Relaxed surfaces of K3DyMgHfO6 (P6322)

Miller indices refer to the conventional cell with roughly a = 5.7 Å, c = 12.3 Å. A slab's termination, or an adsorbate's site, needn't be the most stable one. Unless it was free, the lattice is the bulk crystal's, which may come from another functional.

A (0001) slab (4 Dy, 4 Hf, 12 K, 4 Mg and 24 O atoms), relaxed in r2SCAN:
48
Lattice="5.6991 0 0 0 9.8712 0 0 0 27.879" pbc="T T F"
K 0.062 3.362 8.13
K 1.078 8.005 8.055
K 3.816 9.818 8.072
O 2.019 0.006 9.728
O 4.638 1.624 9.69
O 4.866 8.134 9.696
O 1.88 3.16 9.813
O 4.945 4.947 9.835
O 1.85 6.668 9.824
Dy 2.898 4.934 10.711
Hf 2.881 1.661 10.834
Dy 0.046 0.009 10.875
Hf 0.032 6.56 10.882
Mg 2.882 8.2 10.924
Mg 0.068 3.33 11.051
O 3.739 0.051 11.959
O 1.074 1.678 11.999
O 3.838 3.165 11.953
O 0.944 5.009 12.016
O 3.927 6.625 11.951
O 0.949 8.137 12.009
K 1.946 3.308 13.925
K 4.783 4.946 13.939
K 1.941 6.591 13.922
K 1.933 9.861 13.94
K 4.796 1.628 13.954
K 4.79 8.216 13.957
O 0.988 1.771 15.926
O 3.924 3.258 15.88
O 0.89 4.884 15.92
O 3.799 6.669 15.87
O 1.078 8.182 15.928
O 3.794 9.798 15.863
Mg 2.918 1.605 16.828
Hf 0.031 3.274 17.045
Dy 2.896 4.927 17.004
Mg 0.032 6.606 16.955
Hf 2.882 8.247 16.997
Dy 0.048 0.001 17.168
O 2.095 9.86 18.044
O 4.729 1.776 18.066
O 4.699 8.138 18.055
O 1.789 3.312 18.189
O 4.868 4.93 18.152
O 2.016 6.673 18.183
K 2.911 1.574 19.749
K 0.966 4.989 19.807
K 3.928 6.802 19.824

A (11-20) slab (8 Dy, 8 Hf, 24 K, 8 Mg and 48 O atoms), relaxed in r2SCAN with the first 48 atoms held:
96
Lattice="9.8712 0 0 0 12.319 0 0 0 27.9449" pbc="T T F"
O 6.619 1.967 11.5
O 3.252 10.352 11.5
O 3.186 1.967 11.614
K 0 6.16 11.616
K 3.274 6.16 11.589
K 6.597 6.16 11.589
O 6.685 10.352 11.614
O 0.066 1.967 11.68
O 9.805 10.352 11.68
Hf 1.645 3.08 12.548
Dy 4.936 3.08 12.548
Mg 8.226 3.08 12.548
Mg 1.645 9.239 12.548
Dy 4.936 9.239 12.548
Hf 8.226 9.239 12.548
O 0.066 4.192 13.415
O 9.805 8.127 13.415
K 0 0 13.479
K 3.274 0 13.507
K 6.597 0 13.507
O 3.186 4.192 13.481
O 6.685 8.127 13.481
O 6.619 4.192 13.596
O 3.252 8.127 13.596
O 1.683 1.967 14.349
O 8.188 10.352 14.349
K 1.661 6.16 14.438
K 8.21 6.16 14.438
O 5.002 1.967 14.529
O 8.122 1.967 14.464
K 4.936 6.16 14.466
O 1.749 10.352 14.464
O 4.87 10.352 14.529
Dy 0 3.08 15.397
Mg 3.29 3.08 15.397
Hf 6.581 3.08 15.397
Dy 0 9.239 15.397
Hf 3.29 9.239 15.397
Mg 6.581 9.239 15.397
K 4.936 0 16.329
O 5.002 4.192 16.265
O 8.122 4.192 16.331
O 1.749 8.127 16.331
O 4.87 8.127 16.265
K 1.661 0 16.356
K 8.21 0 16.356
O 1.683 4.192 16.445
O 8.188 8.127 16.445
K 0 0 7.727
K 3.329 0.144 7.747
K 6.542 12.175 7.747
O 1.718 1.904 8.83
O 8.112 1.922 8.818
O 1.759 10.397 8.818
O 8.153 10.415 8.83
O 5.025 1.894 8.909
O 4.846 10.425 8.909
Dy 0.049 3.004 9.735
Dy 9.822 9.316 9.735
Mg 3.32 2.851 9.792
Hf 6.566 2.928 9.787
Hf 3.305 9.392 9.787
Mg 6.551 9.468 9.792
O 5.007 4.1 10.547
O 4.864 8.219 10.547
O 8.109 4.123 10.606
O 1.762 8.196 10.606
K 1.645 0.01 10.675
K 4.936 0 10.678
K 8.226 12.309 10.675
O 1.67 4.143 10.772
O 8.201 8.176 10.772
O 6.606 2.017 17.172
O 3.265 10.302 17.172
O 3.173 2.036 17.339
K 6.581 6.149 17.27
K 0 6.16 17.267
K 3.29 6.17 17.27
O 6.698 10.283 17.339
O 0.072 2.06 17.398
O 9.8 10.259 17.398
Hf 1.63 3.232 18.158
Dy 4.985 3.156 18.21
Mg 8.256 3.308 18.153
Mg 1.615 9.011 18.153
Hf 8.241 9.087 18.158
Dy 4.887 9.163 18.21
O 0.089 4.265 19.035
O 9.782 8.054 19.035
O 3.177 4.237 19.127
O 6.653 4.256 19.115
O 3.218 8.064 19.115
O 6.694 8.082 19.127
K 8.265 6.015 20.198
K 4.936 6.16 20.218
K 1.607 6.304 20.198

A (0001) slab (8 Dy, 8 Hf, 24 K, 8 Mg and 48 O atoms), relaxed in r2SCAN with the first 54 atoms held:
96
Lattice="5.6991 0 0 0 9.8712 0 0 0 40.1981" pbc="T T F"
K 1.918 0 13.94
K 4.74 1.661 13.94
K 1.89 3.274 13.94
K 4.768 4.936 13.94
K 1.89 6.597 13.94
K 4.74 8.21 13.94
O 0.934 1.749 15.907
O 3.898 3.252 15.907
O 0.868 4.87 15.907
O 3.783 6.685 15.907
O 1.048 8.188 15.907
O 3.717 9.805 15.907
Dy 0 0 17.019
Mg 2.85 1.645 17.019
Hf 0 3.29 17.019
Dy 2.85 4.936 17.019
Mg 0 6.581 17.019
Hf 2.85 8.226 17.019
O 4.765 1.749 18.132
O 1.802 3.252 18.132
O 4.831 4.87 18.132
O 1.916 6.685 18.132
O 4.651 8.188 18.132
O 1.982 9.805 18.132
K 3.781 0 20.099
K 0.959 1.661 20.099
K 3.809 3.274 20.099
K 0.931 4.936 20.099
K 3.809 6.597 20.099
K 0.959 8.21 20.099
O 1.982 0.066 22.066
O 4.651 1.683 22.066
O 1.916 3.186 22.066
O 4.831 5.002 22.066
O 1.802 6.619 22.066
O 4.765 8.122 22.066
Dy 0 0 23.179
Hf 2.85 1.645 23.179
Mg 0 3.29 23.179
Dy 2.85 4.936 23.179
Hf 0 6.581 23.179
Mg 2.85 8.226 23.179
O 3.717 0.066 24.291
O 1.048 1.683 24.291
O 3.783 3.186 24.291
O 0.868 5.002 24.291
O 3.898 6.619 24.291
O 0.934 8.122 24.291
K 1.918 0 26.259
K 4.74 1.661 26.259
K 1.89 3.274 26.259
K 4.768 4.936 26.259
K 1.89 6.597 26.259
K 4.74 8.21 26.259
K 0.021 3.365 8.127
K 1.04 8.002 8.056
K 3.781 9.81 8.07
O 1.98 0.005 9.723
O 4.6 1.622 9.683
O 4.828 8.131 9.697
O 1.843 3.163 9.809
O 4.907 4.947 9.837
O 1.813 6.669 9.827
Dy 2.86 4.935 10.719
Hf 2.842 1.662 10.825
Dy 0.009 0.008 10.875
Hf 5.694 6.559 10.883
Mg 2.844 8.2 10.924
Mg 0.032 3.331 11.045
O 3.8 3.164 11.948
O 3.702 0.052 11.955
O 1.035 1.679 11.992
O 0.907 5.007 12.017
O 3.891 6.624 11.956
O 0.911 8.138 12.01
O 3.885 3.257 28.206
O 0.853 4.883 28.243
O 3.76 6.669 28.188
O 1.042 8.182 28.242
O 3.757 9.8 28.181
O 0.95 1.772 28.25
Mg 2.882 1.605 29.153
Dy 2.858 4.928 29.323
Mg 5.693 6.607 29.274
Hf 2.845 8.248 29.315
Hf 5.692 3.273 29.373
Dy 0.01 0.001 29.48
O 4.693 1.773 30.389
O 4.663 8.138 30.371
O 2.057 9.86 30.361
O 1.751 3.314 30.515
O 4.83 4.931 30.475
O 1.978 6.676 30.501
K 2.871 1.571 32.071
K 0.931 4.997 32.128
K 3.889 6.805 32.142
